Relaxed structures from a DFT study of dicobalt hexacarbonyl tert-butylacetylene adsorbed on a free monolayer of MoS2

They can include metastable forms and reference structures, such as a clean host or a free molecule. Learned potentials proposed many of the starting structures, and made any amorphous part.

A slab (C12Co2H10Mo16O6S32), relaxed in r2SCAN+rVV10 with the first atom held:
78
Lattice="12.6927 0 0 -6.3464 10.9922 0 0 0 27" pbc="T T F"
S 1.587 0.916 5
S 4.761 0.919 4.998
S 7.934 0.918 4.998
S 11.108 0.915 5
S 0.001 3.668 5.001
S 3.175 3.667 4.997
S 6.346 3.667 4.997
S 9.521 3.668 5.001
S -1.586 6.415 5.003
S 1.59 6.417 5.002
S 4.761 6.418 5.004
S 7.932 6.417 5.003
S -3.174 9.162 5.001
S 0.002 9.163 4.999
S 3.176 9.161 5.003
S 6.348 9.161 5.004
Mo 0.002 1.832 6.554
Mo 3.174 1.835 6.553
Mo 6.347 1.835 6.553
Mo 9.52 1.832 6.553
Mo -1.585 4.583 6.559
Mo 1.591 4.584 6.554
Mo 4.761 4.582 6.554
Mo 7.931 4.583 6.554
Mo -3.174 7.332 6.558
Mo 0.003 7.333 6.556
Mo 3.174 7.331 6.56
Mo 6.347 7.33 6.561
Mo -4.758 10.078 6.558
Mo -1.585 10.079 6.554
Mo 1.588 10.079 6.555
Mo 4.762 10.077 6.558
S 1.59 0.919 8.112
S 4.761 0.919 8.109
S 7.933 0.919 8.111
S 11.108 0.918 8.111
S 0.012 3.663 8.105
S 3.177 3.665 8.109
S 6.344 3.666 8.109
S 9.511 3.661 8.105
S -1.585 6.425 8.111
S 1.586 6.415 8.116
S 4.76 6.412 8.115
S 7.934 6.412 8.117
S -3.17 9.165 8.113
S 0.002 9.166 8.109
S 3.173 9.164 8.115
S 6.348 9.163 8.117
H -1.59 4.527 9.985
H -0.116 1.968 10.709
H 9.993 1.737 10.928
C -1.576 4.552 11.059
O 2.163 4.627 11.3
O 7.492 3.776 11.371
O -3.586 7.807 11.375
O -0.315 8.186 11.399
C 1.14 4.919 11.722
C -0.054 1.793 11.785
C 8.42 4.305 11.779
C -3.301 6.778 11.784
C -0.36 7.109 11.779
H 0.039 0.717 11.952
C 10.158 1.554 11.993
H 10.31 0.482 12.136
C -1.473 3.767 12.14
H 0.85 2.272 12.163
Co -0.419 5.418 12.342
Co -2.861 5.152 12.37
H 9.259 1.844 12.539
C -1.305 2.322 12.503
C -1.161 2.126 14.01
C 9.555 5.124 14.133
C -0.113 5.451 14.1
H 11.629 1.063 14.242
H -0.274 2.638 14.388
H 10.66 2.511 14.54
O 0.074 5.463 15.226
O 9.385 5.094 15.262

A slab (C12Co2H10Mo16O6S32), relaxed in r2SCAN+rVV10 with the first atom held:
78
Lattice="12.6927 0 0 -6.3464 10.9922 0 0 0 27" pbc="T T F"
S 1.587 0.916 5
S 4.76 0.916 5.005
S 7.932 0.917 5.003
S 11.107 0.918 5
S 0.001 3.667 5.004
S 3.17 3.665 5.003
S 6.345 3.664 5.002
S 9.522 3.667 5
S -1.584 6.415 5.005
S 1.584 6.412 5.005
S 4.759 6.414 4.998
S 7.935 6.415 5
S -3.172 9.161 5.002
S 0 9.159 5.005
S 3.173 9.161 4.999
S 6.347 9.162 5
Mo 0 1.833 6.557
Mo 3.171 1.833 6.557
Mo 6.346 1.833 6.56
Mo 9.522 1.835 6.555
Mo -1.585 4.582 6.559
Mo 1.587 4.581 6.562
Mo 4.757 4.584 6.555
Mo 7.935 4.584 6.554
Mo -3.173 7.33 6.559
Mo 0.001 7.329 6.563
Mo 3.174 7.329 6.555
Mo 6.346 7.33 6.554
Mo -4.76 10.077 6.556
Mo -1.587 10.075 6.559
Mo 1.588 10.075 6.556
Mo 4.76 10.077 6.555
S 1.584 0.916 8.111
S 4.751 0.912 8.113
S 7.942 0.912 8.108
S 11.107 0.917 8.113
S 0 3.664 8.116
S 3.174 3.664 8.117
S 6.345 3.677 8.106
S 9.52 3.667 8.111
S -1.587 6.414 8.117
S 1.59 6.414 8.117
S 4.76 6.416 8.11
S 7.932 6.415 8.113
S -3.176 9.161 8.114
S 0.002 9.163 8.119
S 3.176 9.159 8.11
S 6.346 9.161 8.111
H 6.372 1.87 9.986
H 7.863 4.436 10.707
H 9.343 2.291 10.85
C 6.36 1.87 11.06
O 4.475 5.087 11.305
O 2.591 1.182 11.441
O -1.82 9.505 11.408
O 2.472 10.066 11.361
C 4.724 4.056 11.733
C 3.551 1.676 11.815
C 8.021 4.559 11.781
C -1.064 10.265 11.803
C 1.563 10.626 11.773
C 9.455 2.512 11.914
H 8.917 5.166 11.928
H 10.318 3.171 12.037
C 7.012 2.345 12.13
H 7.171 5.104 12.195
Co 6.488 0.459 12.373
H 9.661 1.581 12.442
Co 5.058 2.457 12.361
C 8.197 3.197 12.472
C 8.341 3.396 13.978
C 6.665 0.238 14.134
C 4.908 2.72 14.12
H 9.224 4.001 14.194
H 7.471 3.908 14.391
H 8.453 2.438 14.49
O 4.825 2.889 15.246
O 6.783 0.11 15.263

A slab (C12Co2H10Mo16O6S32), relaxed in r2SCAN+rVV10 with the first atom held:
78
Lattice="12.6927 0 0 -6.3464 10.9922 0 0 0 27" pbc="T T F"
S 1.587 0.916 5
S 4.762 0.915 5
S 7.936 0.917 5
S 11.105 0.916 5.002
S -0.003 3.666 5.002
S 3.174 3.665 5
S 6.351 3.666 5.001
S 9.52 3.665 5.006
S -1.587 6.411 5.006
S 1.586 6.413 5
S 4.763 6.414 5
S 7.935 6.411 5.006
S -3.172 9.156 5.001
S 0.001 9.158 5
S 3.175 9.161 5.001
S 6.347 9.158 5.002
Mo -0.002 1.833 6.555
Mo 3.175 1.833 6.555
Mo 6.35 1.833 6.554
Mo 9.52 1.832 6.56
Mo -1.586 4.58 6.562
Mo 1.585 4.582 6.555
Mo 4.763 4.582 6.554
Mo 7.934 4.58 6.562
Mo -3.172 7.327 6.562
Mo 0.001 7.328 6.559
Mo 3.174 7.328 6.555
Mo 6.347 7.328 6.559
Mo -4.759 10.073 6.554
Mo -1.585 10.073 6.555
Mo 1.587 10.076 6.555
Mo 4.761 10.076 6.557
S 1.583 0.913 8.103
S 4.769 0.911 8.105
S 7.933 0.915 8.113
S 11.107 0.916 8.114
S 0.002 3.663 8.115
S 3.175 3.674 8.105
S 6.345 3.663 8.115
S 9.52 3.663 8.118
S -1.585 6.413 8.118
S 1.589 6.413 8.112
S 4.759 6.412 8.113
S 7.933 6.412 8.118
S -3.173 9.162 8.115
S 0.002 9.161 8.112
S 3.173 9.16 8.112
S 6.347 9.16 8.114
H 3.201 1.845 10.008
H 0.247 1.607 10.822
H -4.789 10.357 10.867
C 3.231 1.865 11.083
O 1.08 4.894 11.325
O -1.56 9.489 11.322
O 7.05 2.182 11.382
O 5.407 5.019 11.37
C 6.056 1.794 11.791
C 1.925 4.255 11.756
C 4.575 4.351 11.781
C -1.695 10.539 11.756
C 0.106 1.492 11.899
C -4.982 10.323 11.943
H 11.879 0.927 12.066
H 6.761 9.808 12.104
C 2.55 1.474 12.169
H -0.021 2.481 12.34
Co 4.489 1.175 12.376
Co 3.258 3.303 12.372
H -4.195 9.738 12.419
C 1.291 0.748 12.536
C 1.1 0.667 14.048
C 4.641 0.92 14.136
C 3.12 3.566 14.132
H 0.179 0.13 14.282
H 1.93 0.138 14.52
H 1.033 1.663 14.488
O 4.725 0.758 15.264
O 3.027 3.723 15.259

A slab (C12Co2H10Mo16O6S32), relaxed in r2SCAN+rVV10 with the first atom held:
78
Lattice="12.6927 0 0 -6.3464 10.9922 0 0 0 27" pbc="T T F"
S 1.587 0.916 5
S 4.762 0.913 4.998
S 7.933 0.913 4.998
S 11.108 0.915 5.002
S 0.003 3.666 5.005
S 3.175 3.668 5
S 6.348 3.666 4.998
S 9.523 3.666 5
S -1.582 6.413 5.007
S 1.589 6.414 5.009
S 4.759 6.414 5.003
S 7.937 6.412 4.999
S -3.171 9.16 5.004
S 0.001 9.158 5.007
S 3.175 9.159 5.007
S 6.347 9.16 5.003
Mo 0.002 1.833 6.557
Mo 3.179 1.834 6.551
Mo 6.348 1.832 6.552
Mo 9.517 1.834 6.552
Mo -1.585 4.58 6.56
Mo 1.59 4.581 6.561
Mo 4.763 4.581 6.556
Mo 7.936 4.58 6.554
Mo -3.172 7.327 6.559
Mo 0.002 7.328 6.564
Mo 3.177 7.329 6.565
Mo 6.349 7.324 6.555
Mo -4.758 10.075 6.558
Mo -1.585 10.077 6.561
Mo 1.588 10.077 6.56
Mo 4.761 10.076 6.56
S 1.6 0.92 8.104
S 4.763 0.92 8.111
S 7.931 0.919 8.109
S 11.097 0.923 8.106
S 0.003 3.664 8.115
S 3.18 3.663 8.113
S 6.349 3.663 8.11
S 9.518 3.663 8.113
S -1.587 6.411 8.118
S 1.59 6.412 8.12
S 4.766 6.409 8.116
S 7.935 6.408 8.11
S 6.349 9.15 8.111
S -3.174 9.159 8.116
S 0.001 9.163 8.118
S 3.175 9.164 8.12
H 0.011 0.077 10.003
H 1.578 2.56 10.771
H -0.984 2.9 10.997
C 0.014 0.029 11.077
O -2.608 10.745 11.319
O 9.119 0.967 11.363
O 7.405 7.315 11.384
O 4.169 7.852 11.39
C -3.645 10.502 11.737
C 10.019 0.393 11.774
C 7.428 8.391 11.769
C 4.512 8.867 11.788
C 1.654 2.707 11.851
H 1.8 3.772 12.042
C -0.813 3.053 12.066
C 0.149 0.792 12.171
H 2.535 2.174 12.212
H -0.614 4.115 12.23
Co -5.228 10.077 12.35
Co 5.039 10.468 12.372
C 0.38 2.221 12.561
H 10.968 2.79 12.605
C 0.534 2.384 14.07
C -4.927 10.002 14.107
C 4.758 10.506 14.133
H 0.684 3.436 14.32
H 1.395 1.823 14.438
H -0.355 2.033 14.597
O -4.743 9.96 15.233
O 4.588 10.544 15.262
